Relaxed structures: CrRh4Ga3

One point defect at a time was put into CrRh4Ga3: Rh-on-Ga antisite (8-fold site); Rh vacancy (14-fold site). The perfect cell has 32 atoms. Its lattice was held, and the atoms relaxed.

CrRh4Ga3 (R-3m), spin-polarized, relaxed in r2SCAN:
{"group": "R-3m", "cell": {"a": 4.262, "c": 20.76}, "sites": [["Cr", "3a", 0, 0, 0], ["Ga", "3b", 0, 0, 0.5], ["Ga", "6c", 0, 0, 0.2545], ["Rh", "6c", 0, 0, 0.1268], ["Rh", "6c", 0, 0, 0.3783]]}

CrRh4Ga3 (R-3m), spin-polarized, relaxed in PBEsol:
{"group": "R-3m", "cell": {"a": 4.24, "c": 20.647}, "sites": [["Cr", "3a", 0, 0, 0], ["Ga", "3b", 0, 0, 0.5], ["Ga", "6c", 0, 0, 0.2541], ["Rh", "6c", 0, 0, 0.1264], ["Rh", "6c", 0, 0, 0.3773]]}

CrRh4Ga3 (R-3m), spin-polarized, relaxed in r2SCAN+rVV10:
{"group": "R-3m", "cell": {"a": 4.248, "c": 20.689}, "sites": [["Cr", "3a", 0, 0, 0], ["Ga", "3b", 0, 0, 0.5], ["Ga", "6c", 0, 0, 0.2543], ["Rh", "6c", 0, 0, 0.1268], ["Rh", "6c", 0, 0, 0.3781]]}

A neutral Rh-on-Ga antisite (8-fold site) in CrRh4Ga3 (R-3m), 32-atom cell, spin-polarized, relaxed in r2SCAN:
{"group": "R-3m", "cell": {"a": 8.524, "c": 20.76}, "sites": [["Cr", "3b", 0, 0, 0.5], ["Cr", "9d", 0, 0.5, 0.5], ["Ga", "6c", 0, 0, 0.2466], ["Ga", "9e", 0, 0.5, 0], ["Ga", "18h", 0.008, 0.504, 0.7523], ["Rh", "3a", 0, 0, 0], ["Rh", "6c", 0, 0, 0.1262], ["Rh", "6c", 0, 0, 0.3752], ["Rh", "18h", 0.0026, 0.5013, 0.1229], ["Rh", "18h", 0.0081, 0.5041, 0.3736]]}

A neutral Rh-on-Ga antisite (8-fold site) in CrRh4Ga3 (R-3m), 32-atom cell, spin-polarized, relaxed in PBEsol:
{"group": "R-3m", "cell": {"a": 8.481, "c": 20.647}, "sites": [["Cr", "3b", 0, 0, 0.5], ["Cr", "9d", 0, 0.5, 0.5], ["Ga", "6c", 0, 0, 0.2473], ["Ga", "9e", 0, 0.5, 0], ["Ga", "18h", 0.009, 0.5045, 0.7518], ["Rh", "3a", 0, 0, 0], ["Rh", "6c", 0, 0, 0.1275], ["Rh", "6c", 0, 0, 0.3758], ["Rh", "18h", 0.0026, 0.5013, 0.1239], ["Rh", "18h", 0.0078, 0.5039, 0.3742]]}

A neutral Rh-on-Ga antisite (8-fold site) in CrRh4Ga3 (R-3m), 32-atom cell, spin-polarized, relaxed in r2SCAN+rVV10:
{"group": "R-3m", "cell": {"a": 8.495, "c": 20.689}, "sites": [["Cr", "3b", 0, 0, 0.5], ["Cr", "9d", 0, 0.5, 0.5], ["Ga", "6c", 0, 0, 0.2467], ["Ga", "9e", 0, 0.5, 0], ["Ga", "18h", 0.0078, 0.5039, 0.7522], ["Rh", "3a", 0, 0, 0], ["Rh", "6c", 0, 0, 0.1262], ["Rh", "6c", 0, 0, 0.3752], ["Rh", "18h", 0.0025, 0.5013, 0.1231], ["Rh", "18h", 0.008, 0.504, 0.3737]]}

A neutral Rh vacancy (14-fold site) in CrRh4Ga3 (R-3m), 32-atom cell, spin-polarized, relaxed in r2SCAN:
{"group": "R3m", "cell": {"a": 8.524, "c": 20.76}, "sites": [["Cr", "3a", 0, 0, 0.506], ["Cr", "9b", 0.0013, 0.5006, 0.4999], ["Ga", "3a", 0, 0, 0.248], ["Ga", "3a", 0, 0, 0.7516], ["Ga", "3a", 0, 0, 0], ["Ga", "9b", 0.0052, 0.5026, 0.2461], ["Ga", "9b", 0.1676, 0.3353, 0.0874], ["Ga", "9b", 0.1709, 0.3418, 0.3322], ["Rh", "3a", 0, 0, 0.1231], ["Rh", "3a", 0, 0, 0.3732], ["Rh", "3a", 0, 0, 0.8772], ["Rh", "9b", 0.0012, 0.5006, 0.6269], ["Rh", "9b", 0.0055, 0.5027, 0.8777], ["Rh", "9b", 0.1672, 0.3345, 0.7065], ["Rh", "9b", 0.1678, 0.3356, 0.4549]]}

A neutral Rh vacancy (14-fold site) in CrRh4Ga3 (R-3m), 32-atom cell, spin-polarized, relaxed in PBEsol:
{"group": "R3m", "cell": {"a": 8.481, "c": 20.647}, "sites": [["Cr", "3a", 0, 0, 0.5056], ["Cr", "9b", 0.0016, 0.5008, 0.5001], ["Ga", "3a", 0, 0, 0.2482], ["Ga", "3a", 0, 0, 0.7504], ["Ga", "3a", 0, 0, 0], ["Ga", "9b", 0.0095, 0.5048, 0.2469], ["Ga", "9b", 0.1673, 0.3346, 0.0868], ["Ga", "9b", 0.1723, 0.3447, 0.3318], ["Rh", "3a", 0, 0, 0.1244], ["Rh", "3a", 0, 0, 0.3745], ["Rh", "3a", 0, 0, 0.8763], ["Rh", "9b", 0.0006, 0.5003, 0.6261], ["Rh", "9b", 0.0057, 0.5029, 0.8761], ["Rh", "9b", 0.168, 0.336, 0.4561], ["Rh", "9b", 0.1683, 0.3365, 0.7075]]}

A neutral Rh vacancy (14-fold site) in CrRh4Ga3 (R-3m), 32-atom cell, spin-polarized, relaxed in r2SCAN+rVV10:
{"group": "R3m", "cell": {"a": 8.495, "c": 20.689}, "sites": [["Cr", "3a", 0, 0, 0.5062], ["Cr", "9b", 0.0014, 0.5007, 0.4999], ["Ga", "3a", 0, 0, 0.2481], ["Ga", "3a", 0, 0, 0.7511], ["Ga", "3a", 0, 0, 0.9999], ["Ga", "9b", 0.0062, 0.5031, 0.2464], ["Ga", "9b", 0.1677, 0.3353, 0.0871], ["Ga", "9b", 0.1714, 0.3428, 0.3321], ["Rh", "3a", 0, 0, 0.1232], ["Rh", "3a", 0, 0, 0.3734], ["Rh", "3a", 0, 0, 0.877], ["Rh", "9b", 0.001, 0.5005, 0.6268], ["Rh", "9b", 0.0056, 0.5028, 0.8774], ["Rh", "9b", 0.1674, 0.3348, 0.7066], ["Rh", "9b", 0.1678, 0.3355, 0.4552]]}
